Relaxed structures: Fm-3m SrTe(100) on F-43m CdTe(100)

2 cells of SrTe(100) on 2 of CdTe(100), with [010] along [001]; the film is strained by −2.3% and −2.3% in the plane and +0.8% along its normal. The learned potential PET-MAD placed the film on the substrate, for up to three pairs of terminations. DFT then relaxed up to 6 Å on each side of the interface, with the rest of the substrate held and the rest of the film rigid, and the same atoms of each slab alone.

The interface (14 Cd, 12 Sr and 26 Te atoms), relaxed in r2SCAN+rVV10:
52
Lattice="4.6152 4.6152 0 -4.6152 4.6152 0 0 0 53.76" pbc="T T F"
Cd 2.305 2.304 7.033
Te -0.323 2.311 7.069
Te 0.319 6.923 7.065
Cd 0 0.001 8.745
Cd 0 4.618 8.749
Te -2.309 4.63 10.396
Te 2.308 4.602 10.396
Cd -2.308 2.308 12.021
Cd 2.308 2.308 12.021
Te 0 2.308 13.652
Te 0 6.923 13.652
Cd 0 0 15.284
Cd 0 4.615 15.284
Te -2.308 4.615 16.916
Te 2.308 4.615 16.916
Cd -2.308 2.308 18.548
Cd 2.308 2.308 18.548
Te 0 2.308 20.179
Te 0 6.923 20.179
Cd 0 0 21.811
Cd 0 4.615 21.811
Te -2.296 4.612 23.428
Te 2.297 4.614 23.428
Cd -2.304 2.305 25.064
Cd -2.305 6.921 25.061
Te 0.004 2.023 26.683
Te 0.003 7.207 26.68
Cd -0.004 4.615 27.53
Te -2.141 4.617 29.892
Te 2.156 4.617 29.891
Sr 0.008 2.149 30.014
Sr 0.008 7.085 30.012
Te 0.009 2.257 33.316
Sr -2.244 4.617 33.288
Sr 2.262 4.617 33.286
Te 0.009 6.978 33.315
Sr 0.009 2.31 36.65
Te -2.298 4.618 36.65
Te 2.317 4.618 36.65
Sr 0.01 6.925 36.65
Te 0.009 2.31 40.017
Sr -2.298 4.618 40.017
Sr 2.317 4.618 40.017
Te 0.01 6.925 40.017
Te -2.295 4.622 43.34
Te 2.321 4.622 43.34
Sr 0.014 2.314 43.386
Sr 0.014 6.929 43.386
Sr -2.292 4.621 46.615
Sr 2.323 4.621 46.615
Te 0.014 2.315 46.752
Te 0.014 6.93 46.752

The strained slab of Fm-3m SrTe(100) alone (12 Sr and 12 Te atoms), relaxed in r2SCAN+rVV10:
24
Lattice="4.6152 4.6152 0 -4.6152 4.6152 0 0 0 30.24" pbc="T T F"
Te -2.293 4.621 6.703
Te 2.322 4.621 6.703
Sr 0.016 2.312 6.839
Sr 0.016 6.927 6.839
Te 0.012 2.312 10.113
Sr -2.295 4.619 10.068
Sr 2.32 4.619 10.068
Te 0.012 6.928 10.113
Sr 0.011 2.309 13.436
Te -2.297 4.617 13.436
Te 2.318 4.617 13.436
Sr 0.011 6.925 13.436
Te 0.011 2.309 16.803
Sr -2.297 4.617 16.803
Sr 2.318 4.617 16.803
Te 0.011 6.925 16.803
Te -2.294 4.622 20.126
Te 2.322 4.622 20.126
Sr 0.015 2.313 20.172
Sr 0.015 6.928 20.172
Sr -2.291 4.62 23.401
Sr 2.324 4.62 23.401
Te 0.015 2.314 23.538
Te 0.015 6.929 23.538

The interface (14 Cd, 12 Sr and 26 Te atoms), relaxed in r2SCAN+rVV10:
52
Lattice="4.6152 4.6152 0 -4.6152 4.6152 0 0 0 57.6" pbc="T T F"
Te -0.024 2.299 7.238
Cd 0.002 0.595 9.308
Cd 0.013 4.02 9.299
Te -2.304 4.622 10.822
Te 2.309 4.622 10.834
Cd -2.283 6.926 12.478
Cd 2.286 6.935 12.479
Te 0 2.308 14.1
Te 0 6.923 14.1
Cd 0 0 15.732
Cd 0 4.615 15.732
Te -2.308 4.615 17.363
Te 2.308 4.615 17.363
Cd -2.308 2.308 18.995
Cd 2.308 2.308 18.995
Te 0 2.308 20.627
Te 0 6.923 20.627
Cd 0 0 22.258
Cd 0 4.615 22.258
Te -2.308 4.615 23.89
Te 2.308 4.615 23.89
Cd 2.309 2.323 25.511
Cd 2.307 6.907 25.512
Te 0.001 2.301 27.152
Te 0 6.924 27.154
Cd -4.06 4.615 28.707
Cd -0.54 4.612 28.696
Te -2.293 4.594 30.749
Sr -2.301 2.329 33.608
Te 0.086 4.579 33.571
Te 4.542 4.579 33.569
Sr -2.301 6.829 33.608
Sr 0.023 4.576 36.918
Te -2.301 6.866 36.927
Te 2.314 6.902 36.926
Sr -0.01 9.192 36.916
Te 0.007 4.574 40.272
Sr -2.301 6.882 40.272
Sr 2.314 6.882 40.272
Te 0.007 9.19 40.272
Sr 0.007 4.574 43.639
Te -2.301 6.882 43.639
Te 2.314 6.882 43.639
Sr 0.007 9.19 43.639
Te 0.01 4.579 46.962
Sr -2.296 6.886 47.009
Sr 2.319 6.886 47.009
Te 0.01 9.194 46.962
Sr 0.012 4.578 50.238
Sr 0.012 9.193 50.238
Te -2.296 6.887 50.374
Te 2.319 6.887 50.374
